Relaxed point defects in ScZrCo2Si2 (P21/m)

Each is one defect in a periodic cell, named by the atoms that it adds and removes. Nearby atoms may have rearranged, and its site needn't be the most stable one. Unless it was free, the lattice is the bulk crystal's, which may come from another functional.

One Sc vacancy (Co16Sc7Si16Zr8, net moment 0.2 μB), relaxed in r2SCAN:
47
Lattice="-6.4144 0 -6.8634 6.5018 0 -6.8999 -6.4581 -7.954 0.0183" pbc="T T T"
Co -5.368 -6.96 -13.324
Zr -3.098 -4.973 -12.441
Sc 0.143 -0.999 -11.71
Si -4.526 -6.96 -11.053
Si -4.498 -2.992 -11.047
Co -2.148 -3.001 -10.785
Co -4.148 -4.975 -9.877
Co -4.106 -1.014 -9.877
Co 2.31 -0.99 -9.895
Si -1.797 -5.008 -9.61
Si -1.803 -0.992 -9.609
Sc -6.453 -6.96 -8.953
Sc -6.465 -3.003 -8.96
Sc -0.006 -2.963 -8.978
Zr -9.766 -6.96 -8.257
Zr -3.18 -6.96 -8.252
Zr -3.257 -2.989 -8.257
Si 1.299 -5.025 -7.704
Si -5.159 -0.941 -7.686
Si -5.065 -4.99 -7.597
Si 1.393 -0.976 -7.616
Co -7.408 -4.971 -7.321
Co -1.008 -4.974 -7.332
Co -0.95 -0.995 -7.339
Co -5.386 -2.974 -6.453
Co 1.072 -2.992 -6.471
Co -5.405 -6.96 -6.395
Si -7.751 -6.96 -6.162
Si -7.735 -2.997 -6.157
Si -1.277 -2.969 -6.175
Si -1.282 -6.96 -6.147
Zr -3.142 -0.992 -5.559
Zr -3.116 -4.961 -5.519
Zr 3.342 -1.005 -5.537
Sc 0.099 -4.966 -4.828
Sc 0.09 -0.963 -4.762
Sc -6.368 -5.003 -4.744
Si -4.542 -2.974 -4.165
Si -4.528 -6.96 -4.125
Co -8.735 -6.96 -3.923
Co -2.195 -6.96 -3.904
Co -2.191 -2.965 -3.903
Co -4.15 -4.952 -2.995
Si -1.846 -4.973 -2.727
Si -1.841 -0.958 -2.729
Zr -3.3 -2.976 -1.376
Co -1.052 -0.992 -0.45

One Zr vacancy (Co16Sc8Si16Zr7, net moment 0.2 μB), relaxed in r2SCAN:
47
Lattice="-6.4144 0 -6.8634 6.5018 0 -6.8999 -6.4581 -7.954 0.0183" pbc="T T T"
Co -5.35 -6.96 -13.275
Zr -3.077 -4.977 -12.343
Sc 0.145 -0.997 -11.651
Si -4.509 -6.96 -11.005
Si -4.492 -2.974 -10.996
Co -2.165 -2.985 -10.732
Co -4.194 -4.98 -9.799
Co -4.137 -0.992 -9.842
Co 2.264 -0.986 -9.817
Si -1.807 -0.979 -9.583
Si -1.896 -5.027 -9.491
Sc -6.406 -6.96 -8.929
Sc -6.478 -2.982 -8.909
Sc -0.02 -2.984 -8.927
Zr -9.688 -6.96 -8.197
Zr -3.253 -2.945 -8.207
Si -5.083 -4.993 -7.568
Si 1.39 -4.982 -7.58
Si -5.068 -0.984 -7.562
Si 1.375 -0.973 -7.586
Co -7.428 -4.977 -7.27
Co -0.926 -4.948 -7.296
Co -0.97 -0.989 -7.289
Co -5.472 -6.96 -6.365
Co -5.387 -2.99 -6.392
Co 1.071 -2.976 -6.41
Si -1.259 -6.96 -6.154
Si -7.768 -6.96 -6.099
Si -7.745 -2.99 -6.103
Si -1.287 -2.976 -6.121
Zr -3.132 -5.001 -5.554
Zr 3.326 -0.964 -5.573
Zr -3.121 -0.988 -5.461
Sc 0.101 -4.968 -4.769
Sc -6.384 -4.968 -4.721
Sc 0.074 -0.998 -4.739
Si -4.553 -6.96 -4.13
Si -4.536 -2.991 -4.114
Co -2.219 -6.96 -3.914
Co -8.685 -6.96 -3.832
Co -2.208 -2.98 -3.85
Co -4.181 -4.974 -2.961
Si -1.851 -4.987 -2.701
Si -1.94 -0.939 -2.61
Sc -6.562 -6.96 -2.016
Zr -3.296 -3.021 -1.326
Co -0.97 -1.018 -0.414

One Co vacancy (Co15Sc8Si16Zr8, net moment 0.9 μB), relaxed in r2SCAN:
47
Lattice="-6.4144 0 -6.8634 6.5018 0 -6.8999 -6.4581 -7.954 0.0183" pbc="T T T"
Co -5.365 -6.96 -13.287
Zr -3.084 -5.059 -12.332
Sc 0.124 -0.991 -11.679
Si -4.53 -6.96 -10.967
Si -4.504 -2.989 -11.037
Co -2.178 -2.994 -10.778
Co -4.161 -0.995 -9.858
Co 2.277 -1.026 -9.86
Co -4.181 -4.94 -9.841
Si -1.828 -4.964 -9.594
Si -1.823 -1 -9.607
Sc 0.007 -2.994 -8.962
Sc -6.476 -6.96 -8.948
Sc -6.451 -2.972 -8.944
Zr -3.247 -6.96 -8.315
Zr -9.703 -6.96 -8.203
Zr -3.245 -2.962 -8.225
Si -5.072 -4.964 -7.592
Si 1.387 -4.977 -7.58
Si -5.071 -0.988 -7.562
Si 1.386 -1.002 -7.61
Co -0.973 -4.966 -7.315
Co -7.417 -4.947 -7.322
Co -0.959 -1.018 -7.341
Co -5.373 -6.96 -6.424
Co -5.412 -2.982 -6.412
Co 1.046 -2.984 -6.43
Si -7.72 -6.96 -6.256
Si -1.306 -6.96 -6.168
Si -7.769 -2.991 -6.132
Si -1.311 -2.974 -6.15
Zr -3.13 -4.987 -5.514
Zr 3.328 -0.978 -5.532
Zr -3.127 -0.907 -5.451
Sc -6.333 -4.951 -4.809
Sc 0.08 -4.975 -4.797
Sc 0.125 -1.015 -4.828
Si -4.548 -2.977 -4.155
Si -4.562 -6.96 -4.139
Co -2.223 -6.96 -3.881
Co -2.222 -2.971 -3.896
Co -4.205 -4.97 -2.976
Si -1.867 -4.965 -2.725
Si -1.872 -1.002 -2.712
Sc -6.498 -6.96 -2.067
Zr -3.288 -3.004 -1.343
Co -1.017 -0.999 -0.433

One Si vacancy (Co16Sc8Si15Zr8, net moment 0.4 μB), relaxed in r2SCAN:
47
Lattice="-6.4144 0 -6.8634 6.5018 0 -6.8999 -6.4581 -7.954 0.0183" pbc="T T T"
Co -5.435 -6.96 -13.469
Zr -3.109 -5.047 -12.319
Sc 0.167 -0.923 -11.7
Si -4.515 -2.986 -11.054
Co -2.188 -2.974 -10.78
Co -4.155 -1.005 -9.866
Co -4.155 -4.912 -9.83
Co 2.303 -1.053 -9.848
Si -1.832 -4.96 -9.613
Si -1.816 -0.992 -9.605
Sc -6.465 -2.996 -8.965
Sc -0.007 -2.969 -8.983
Sc -6.469 -6.96 -8.948
Zr -3.266 -6.96 -8.284
Zr -9.713 -6.96 -8.197
Zr -3.239 -2.98 -8.227
Si -5.105 -4.974 -7.586
Si 1.371 -4.951 -7.614
Si -5.087 -1.015 -7.596
Si 1.354 -0.991 -7.605
Co -7.451 -4.97 -7.292
Co -0.99 -4.944 -7.329
Co -0.993 -0.995 -7.31
Co -5.407 -6.96 -6.42
Co -5.428 -2.986 -6.414
Co 1.03 -2.979 -6.433
Si -1.302 -6.96 -6.187
Si -7.753 -6.96 -6.146
Si -7.763 -2.991 -6.107
Si -1.305 -2.974 -6.125
Zr -3.132 -4.986 -5.525
Zr 3.326 -0.98 -5.543
Zr -3.153 -0.919 -5.438
Sc -6.37 -4.987 -4.781
Sc 0.123 -5.043 -4.819
Sc 0.089 -0.979 -4.799
Si -4.559 -2.98 -4.172
Si -4.545 -6.96 -4.143
Co -8.585 -6.96 -3.866
Co -2.195 -6.96 -3.898
Co -2.231 -2.992 -3.898
Co -4.198 -4.96 -2.984
Si -1.86 -4.974 -2.723
Si -1.876 -1.005 -2.731
Sc -6.522 -6.96 -2.095
Zr -3.282 -2.985 -1.345
Co -1.034 -1.021 -0.447
